Relaxed structures from a DFT study of B2H6 adsorbed on bare Si0.5Ge0.5(100), with buckled dimers (p(2×2))

They can include metastable forms and reference structures, such as a clean host or a free molecule. Learned potentials proposed many of the starting structures, and made any amorphous part.

A slab (B2Ge28H22Si28), relaxed in r2SCAN+rVV10 with the first 32 atoms held:
80
Lattice="11.0667 0 0 0 11.0667 0 0 0 31" pbc="T T F"
H 3.598 0.842 5.015
H 9.121 0.841 5.006
H 4.704 1.916 5.021
H 10.257 1.954 5.036
H 0.807 3.582 5.037
H 6.372 3.599 5.017
H 1.93 4.685 5.029
H 7.483 4.721 5.046
H 9.133 6.326 5.044
H 3.584 6.371 5
H 4.724 7.489 5.036
H 10.237 7.505 5.044
H 0.831 9.102 5.049
H 6.342 9.119 5.042
H 1.928 10.234 5.017
H 7.467 10.225 5.018
Ge 2.767 0 5.959
Ge 8.3 0 5.959
Si 0 2.767 5.959
Ge 5.533 2.767 5.959
Ge 2.767 5.533 5.959
Si 8.3 5.533 5.959
Si 0 8.3 5.959
Si 5.533 8.3 5.959
Si 1.383 1.383 7.343
Ge 6.917 1.383 7.343
Si 4.15 4.15 7.343
Ge 9.683 4.15 7.343
Si 1.383 6.917 7.343
Si 6.917 6.917 7.343
Ge 4.15 9.683 7.343
Ge 9.683 9.683 7.343
Si 2.711 2.826 8.672
Si 0.043 5.524 8.702
Ge 5.545 5.516 8.723
Ge 2.771 8.255 8.741
Si 8.242 8.325 8.686
Si 5.539 11.059 8.716
Ge 0.006 0.032 8.764
Ge 8.349 2.718 8.788
Ge 4.092 1.396 9.979
Ge 9.635 6.905 9.973
Si 1.411 9.675 10.048
Si 1.355 4.147 10.138
Si 6.945 4.131 10.059
Si 9.735 1.384 10.24
Ge 4.188 6.904 10.228
Ge 6.894 9.69 10.174
Ge 5.516 2.768 11.398
Si 8.268 5.539 11.353
Ge 11.041 8.318 11.383
Si 2.758 11.05 11.358
Si 0.04 2.775 11.579
Ge 2.737 5.493 11.622
Si 5.546 8.31 11.64
Ge 8.339 0 11.652
Si 1.503 1.359 12.844
Si 7.047 6.902 12.845
Si 4.063 9.741 12.843
Ge 9.601 4.199 12.876
Ge 6.982 1.546 13.027
Ge 4.108 3.994 13.011
Ge 1.437 7.073 12.999
Si 9.651 9.529 12.981
Si 4.86 0.712 13.634
Si 0.648 10.396 13.607
Si 10.378 6.303 13.653
Si 6.172 4.932 13.79
Ge 2.382 8.887 14.449
Ge 3.141 2.215 14.52
Ge 8.669 7.839 14.476
Ge 7.913 3.312 14.57
H 5.971 5.661 15.475
H 4.146 6.642 15.57
H 5.245 8.315 16.119
B 4.947 5.8 16.154
H 4.37 4.835 16.523
B 4.555 7.454 16.554
H 5.356 6.532 17.134
H 3.655 7.635 17.305

A slab (B2Ge28H22Si28), relaxed in r2SCAN+rVV10 with the first 32 atoms held:
80
Lattice="11.0667 0 0 0 11.0667 0 0 0 31" pbc="T T F"
H 3.598 0.842 5.015
H 9.121 0.841 5.006
H 4.704 1.916 5.021
H 10.257 1.954 5.036
H 0.807 3.582 5.037
H 6.372 3.599 5.017
H 1.93 4.685 5.029
H 7.483 4.721 5.046
H 9.133 6.326 5.044
H 3.584 6.371 5
H 4.724 7.489 5.036
H 10.237 7.505 5.044
H 0.831 9.102 5.049
H 6.342 9.119 5.042
H 1.928 10.234 5.017
H 7.467 10.225 5.018
Ge 2.767 0 5.959
Ge 8.3 0 5.959
Si 0 2.767 5.959
Ge 5.533 2.767 5.959
Ge 2.767 5.533 5.959
Si 8.3 5.533 5.959
Si 0 8.3 5.959
Si 5.533 8.3 5.959
Si 1.383 1.383 7.343
Ge 6.917 1.383 7.343
Si 4.15 4.15 7.343
Ge 9.683 4.15 7.343
Si 1.383 6.917 7.343
Si 6.917 6.917 7.343
Ge 4.15 9.683 7.343
Ge 9.683 9.683 7.343
Si 2.711 2.827 8.672
Si 0.041 5.523 8.7
Ge 5.544 5.518 8.723
Ge 2.771 8.255 8.741
Si 8.244 8.323 8.687
Si 5.541 11.062 8.717
Ge 0.008 0.03 8.764
Ge 8.349 2.717 8.788
Ge 4.092 1.399 9.98
Ge 9.643 6.91 9.974
Si 1.411 9.673 10.05
Si 1.353 4.147 10.136
Si 6.95 4.138 10.057
Si 9.734 1.381 10.239
Ge 4.185 6.903 10.229
Ge 6.892 9.686 10.175
Ge 5.529 2.775 11.401
Si 8.273 5.541 11.355
Ge 11.037 8.319 11.385
Si 2.759 11.052 11.353
Si 0.045 2.766 11.575
Ge 2.721 5.504 11.622
Si 5.537 8.314 11.642
Ge 8.35 11.05 11.652
Si 1.506 1.339 12.824
Ge 9.617 4.202 12.866
Si 7.035 6.906 12.858
Si 4.045 9.735 12.853
Ge 6.972 1.515 13.018
Ge 4.07 4.003 13.037
Ge 1.445 7.098 13.01
Si 9.672 9.515 12.969
Si 4.843 0.703 13.637
Si 6.184 4.873 13.645
Si 10.39 6.307 13.652
Si 0.62 10.439 13.748
Ge 3.117 2.202 14.512
Ge 7.886 3.328 14.497
Ge 8.678 7.835 14.483
Ge 2.405 8.868 14.522
H 0.396 0.103 15.434
H 9.649 1.084 15.588
B 10.462 0.237 16.146
H 10.766 2.75 16.123
H 9.889 10.338 16.518
B 10.083 1.888 16.567
H 10.893 0.958 17.123
H 9.202 2.068 17.339

A slab (B2Ge28H22Si28), relaxed in r2SCAN+rVV10 with the first 32 atoms held:
80
Lattice="11.0667 0 0 0 11.0667 0 0 0 31" pbc="T T F"
H 3.598 0.842 5.015
H 9.121 0.841 5.006
H 4.704 1.916 5.021
H 10.257 1.954 5.036
H 0.807 3.582 5.037
H 6.372 3.599 5.017
H 1.93 4.685 5.029
H 7.483 4.721 5.046
H 9.133 6.326 5.044
H 3.584 6.371 5
H 4.724 7.489 5.036
H 10.237 7.505 5.044
H 0.831 9.102 5.049
H 6.342 9.119 5.042
H 1.928 10.234 5.017
H 7.467 10.225 5.018
Ge 2.767 0 5.959
Ge 8.3 0 5.959
Si 0 2.767 5.959
Ge 5.533 2.767 5.959
Ge 2.767 5.533 5.959
Si 8.3 5.533 5.959
Si 0 8.3 5.959
Si 5.533 8.3 5.959
Si 1.383 1.383 7.343
Ge 6.917 1.383 7.343
Si 4.15 4.15 7.343
Ge 9.683 4.15 7.343
Si 1.383 6.917 7.343
Si 6.917 6.917 7.343
Ge 4.15 9.683 7.343
Ge 9.683 9.683 7.343
Si 2.711 2.827 8.673
Si 0.041 5.52 8.699
Ge 5.545 5.518 8.724
Ge 2.771 8.256 8.74
Si 8.243 8.325 8.687
Si 5.54 11.063 8.717
Ge 0.006 0.031 8.764
Ge 8.348 2.72 8.788
Ge 4.091 1.399 9.983
Ge 9.64 6.903 9.969
Si 1.411 9.673 10.048
Si 1.351 4.145 10.137
Si 6.948 4.136 10.061
Si 9.733 1.385 10.239
Ge 4.186 6.905 10.227
Ge 6.893 9.691 10.175
Ge 5.531 2.77 11.41
Si 8.272 5.541 11.359
Ge 11.044 8.303 11.375
Si 2.755 11.053 11.354
Si 0.042 2.767 11.581
Ge 2.724 5.502 11.618
Si 5.535 8.322 11.638
Ge 8.345 11.063 11.653
Si 1.504 1.338 12.83
Ge 9.612 4.202 12.875
Si 7.022 6.907 12.853
Si 9.68 9.514 12.937
Si 4.048 9.744 12.85
Ge 6.982 1.529 13.041
Ge 4.07 4.008 13.037
Ge 1.459 7.099 13.007
Si 4.849 0.712 13.638
Si 6.185 4.871 13.645
Si 10.405 6.305 13.643
Si 0.625 10.434 13.754
Ge 8.685 7.836 14.445
Ge 3.116 2.207 14.511
Ge 7.885 3.343 14.537
Ge 2.415 8.867 14.52
H 0.397 11.065 15.474
H 9.682 1.068 15.604
H 9.629 10.093 15.794
B 10.317 0.121 15.93
B 9.864 9.981 17.098
H 10.511 0.088 17.215
H 10.631 9.101 17.303
H 8.823 10.096 17.655
